Relaxed structures from a DFT study of CH3C adsorbed on Mo(111)

They can include metastable forms and reference structures, such as a clean host or a free molecule. Learned potentials proposed many of the starting structures, and made any amorphous part.

A slab (C2H3Mo84), relaxed in rev-vdW-DF2 with the first 42 atoms held:
89
Lattice="11.7814 0 0 -5.8907 10.203 0 0 0 25" pbc="T T F"
Mo 9.257 0.486 6
Mo 1.683 1.943 6
Mo 5.891 3.401 6
Mo -1.683 4.859 6
Mo 2.525 6.316 6
Mo 6.732 7.774 6
Mo -0.841 9.231 6
Mo 6.732 0.972 6.909
Mo -0.841 2.429 6.909
Mo 3.366 3.887 6.909
Mo 7.574 5.344 6.909
Mo 0 6.802 6.909
Mo 4.208 8.26 6.909
Mo -3.366 9.717 6.909
Mo 0 0 7.818
Mo 4.208 1.458 7.818
Mo 8.415 2.915 7.818
Mo 0.842 4.373 7.818
Mo 5.049 5.83 7.818
Mo -2.525 7.288 7.818
Mo 1.683 8.745 7.818
Mo 9.257 0.486 8.727
Mo 1.683 1.943 8.727
Mo 5.891 3.401 8.727
Mo -1.683 4.859 8.727
Mo 2.525 6.316 8.727
Mo 6.732 7.774 8.727
Mo -0.841 9.231 8.727
Mo 6.732 0.972 9.636
Mo -0.841 2.429 9.636
Mo 3.366 3.887 9.636
Mo 7.574 5.344 9.636
Mo 0 6.802 9.636
Mo 4.208 8.26 9.636
Mo -3.366 9.717 9.636
Mo 0 0 10.545
Mo 4.208 1.458 10.545
Mo 8.415 2.915 10.545
Mo 0.842 4.373 10.545
Mo 5.049 5.83 10.545
Mo -2.525 7.288 10.545
Mo 1.683 8.745 10.545
Mo 9.25 0.481 11.461
Mo 1.695 1.942 11.464
Mo 5.889 3.399 11.465
Mo -1.676 4.863 11.455
Mo 2.52 6.324 11.471
Mo 6.726 7.776 11.462
Mo -0.839 9.231 11.467
Mo 6.73 0.972 12.391
Mo -0.837 2.422 12.389
Mo 3.363 3.878 12.401
Mo 7.565 5.338 12.388
Mo 0 6.803 12.406
Mo 4.199 8.252 12.406
Mo -3.362 9.71 12.4
Mo 4.227 1.439 13.304
Mo 8.434 2.936 13.27
Mo 0.846 4.37 13.286
Mo 5.03 5.831 13.289
Mo -2.541 7.278 13.285
Mo 1.656 8.763 13.318
Mo 5.89 10.202 13.281
Mo 9.283 0.46 14.27
Mo 1.69 1.938 14.286
Mo 5.847 3.409 14.281
Mo -1.68 4.855 14.265
Mo 2.518 6.316 14.307
Mo 6.695 7.766 14.277
Mo -0.885 9.206 14.363
Mo 6.85 1.122 15.035
Mo -0.833 2.417 15.005
Mo 3.349 3.867 15.041
Mo 7.557 5.342 15.002
Mo -0.017 6.746 15.027
Mo 4.193 8.246 15.046
Mo -3.429 9.694 15.026
Mo 5.036 5.826 15.745
Mo -2.574 7.239 15.735
Mo 0.001 0.007 15.75
Mo 4.194 1.383 15.816
Mo 8.467 2.963 15.752
Mo 0.843 4.359 15.75
Mo 1.593 8.776 15.757
C -0.192 10.045 16.254
C -0.762 9.982 17.651
H 4.155 0.374 17.774
H -1.073 8.961 17.937
H 5.814 0.188 18.412

A slab (C2H3Mo84), relaxed in rev-vdW-DF2 with the first 42 atoms held:
89
Lattice="11.7814 0 0 -5.8907 10.203 0 0 0 25" pbc="T T F"
Mo 9.257 0.486 6
Mo 1.683 1.943 6
Mo 5.891 3.401 6
Mo -1.683 4.859 6
Mo 2.525 6.316 6
Mo 6.732 7.774 6
Mo -0.841 9.231 6
Mo 6.732 0.972 6.909
Mo -0.841 2.429 6.909
Mo 3.366 3.887 6.909
Mo 7.574 5.344 6.909
Mo 0 6.802 6.909
Mo 4.208 8.26 6.909
Mo -3.366 9.717 6.909
Mo 0 0 7.818
Mo 4.208 1.458 7.818
Mo 8.415 2.915 7.818
Mo 0.842 4.373 7.818
Mo 5.049 5.83 7.818
Mo -2.525 7.288 7.818
Mo 1.683 8.745 7.818
Mo 9.257 0.486 8.727
Mo 1.683 1.943 8.727
Mo 5.891 3.401 8.727
Mo -1.683 4.859 8.727
Mo 2.525 6.316 8.727
Mo 6.732 7.774 8.727
Mo -0.841 9.231 8.727
Mo 6.732 0.972 9.636
Mo -0.841 2.429 9.636
Mo 3.366 3.887 9.636
Mo 7.574 5.344 9.636
Mo 0 6.802 9.636
Mo 4.208 8.26 9.636
Mo -3.366 9.717 9.636
Mo 0 0 10.545
Mo 4.208 1.458 10.545
Mo 8.415 2.915 10.545
Mo 0.842 4.373 10.545
Mo 5.049 5.83 10.545
Mo -2.525 7.288 10.545
Mo 1.683 8.745 10.545
Mo 9.269 0.484 11.465
Mo 1.682 1.941 11.465
Mo 5.897 3.405 11.455
Mo -1.688 4.867 11.471
Mo 2.518 6.319 11.462
Mo 6.735 7.774 11.467
Mo -0.848 9.226 11.461
Mo 6.737 0.965 12.389
Mo -0.844 2.421 12.401
Mo 3.357 3.881 12.387
Mo 7.574 5.346 12.407
Mo -0.009 6.794 12.406
Mo 4.212 8.252 12.401
Mo -3.369 9.718 12.391
Mo 4.226 1.478 13.269
Mo 8.42 2.912 13.285
Mo 0.822 4.373 13.289
Mo 5.033 5.82 13.285
Mo -2.552 7.306 13.318
Mo 1.682 8.744 13.281
Mo -5.871 10.185 13.304
Mo 9.265 0.48 14.287
Mo 1.639 1.951 14.282
Mo 5.894 3.397 14.265
Mo -1.689 4.858 14.307
Mo 2.487 6.308 14.277
Mo -0.815 9.205 14.27
Mo 6.688 7.748 14.365
Mo 6.74 0.959 15.005
Mo -0.859 2.409 15.041
Mo 3.349 3.883 15.002
Mo 7.557 5.288 15.027
Mo -0.015 6.788 15.045
Mo 4.145 8.236 15.027
Mo -3.247 9.867 15.035
Mo 0.829 4.368 15.745
Mo 4.999 5.781 15.736
Mo 4.259 1.506 15.752
Mo 8.416 2.902 15.75
Mo -2.615 7.318 15.757
Mo 1.683 8.753 15.75
Mo 5.877 10.129 15.816
C -4.4 8.588 16.255
C 6.815 8.526 17.654
H 5.845 9.126 17.779
H 6.501 7.506 17.942
H -4.278 8.932 18.414

A slab (C2H3Mo84), relaxed in rev-vdW-DF2 with the first 42 atoms held:
89
Lattice="11.7814 0 0 -5.8907 10.203 0 0 0 25" pbc="T T F"
Mo 9.257 0.486 6
Mo 1.683 1.943 6
Mo 5.891 3.401 6
Mo -1.683 4.859 6
Mo 2.525 6.316 6
Mo 6.732 7.774 6
Mo -0.841 9.231 6
Mo 6.732 0.972 6.909
Mo -0.841 2.429 6.909
Mo 3.366 3.887 6.909
Mo 7.574 5.344 6.909
Mo 0 6.802 6.909
Mo 4.208 8.26 6.909
Mo -3.366 9.717 6.909
Mo 0 0 7.818
Mo 4.208 1.458 7.818
Mo 8.415 2.915 7.818
Mo 0.842 4.373 7.818
Mo 5.049 5.83 7.818
Mo -2.525 7.288 7.818
Mo 1.683 8.745 7.818
Mo 9.257 0.486 8.727
Mo 1.683 1.943 8.727
Mo 5.891 3.401 8.727
Mo -1.683 4.859 8.727
Mo 2.525 6.316 8.727
Mo 6.732 7.774 8.727
Mo -0.841 9.231 8.727
Mo 6.732 0.972 9.636
Mo -0.841 2.429 9.636
Mo 3.366 3.887 9.636
Mo 7.574 5.344 9.636
Mo 0 6.802 9.636
Mo 4.208 8.26 9.636
Mo -3.366 9.717 9.636
Mo 0 0 10.545
Mo 4.208 1.458 10.545
Mo 8.415 2.915 10.545
Mo 0.842 4.373 10.545
Mo 5.049 5.83 10.545
Mo -2.525 7.288 10.545
Mo 1.683 8.745 10.545
Mo 9.249 0.489 11.454
Mo 1.69 1.942 11.466
Mo 5.887 3.394 11.469
Mo -1.687 4.869 11.466
Mo 2.522 6.311 11.463
Mo 6.735 7.774 11.466
Mo -0.841 9.236 11.466
Mo 6.727 0.965 12.406
Mo -0.842 2.433 12.39
Mo 3.372 3.877 12.405
Mo 7.576 5.343 12.402
Mo -0.001 6.804 12.401
Mo 4.212 8.249 12.389
Mo -3.372 9.708 12.39
Mo 11.744 0.008 13.271
Mo 4.199 1.425 13.321
Mo 8.408 2.923 13.286
Mo 0.835 4.376 13.283
Mo 5.049 5.813 13.289
Mo -2.526 7.317 13.304
Mo 1.69 8.737 13.287
Mo 9.247 0.496 14.262
Mo 1.685 1.981 14.276
Mo 5.89 3.396 14.302
Mo -1.692 4.872 14.288
Mo 2.542 6.294 14.28
Mo 6.728 7.735 14.283
Mo -0.81 9.206 14.365
Mo 6.78 0.987 15.028
Mo -0.844 2.444 15.006
Mo 3.372 3.882 15.041
Mo 7.587 5.346 15.04
Mo 0.039 6.759 15.029
Mo 4.209 8.245 15.006
Mo -3.573 9.745 15.03
Mo 5.042 5.812 15.748
Mo 1.732 8.729 15.736
Mo 11.696 0.026 15.755
Mo 4.217 1.361 15.759
Mo 8.414 2.928 15.752
Mo 0.822 4.375 15.752
Mo -2.469 7.31 15.815
C -1.887 9.39 16.252
C -1.571 8.926 17.655
H -1.607 7.785 17.781
H -0.535 9.162 17.956
H -2.277 9.32 18.406
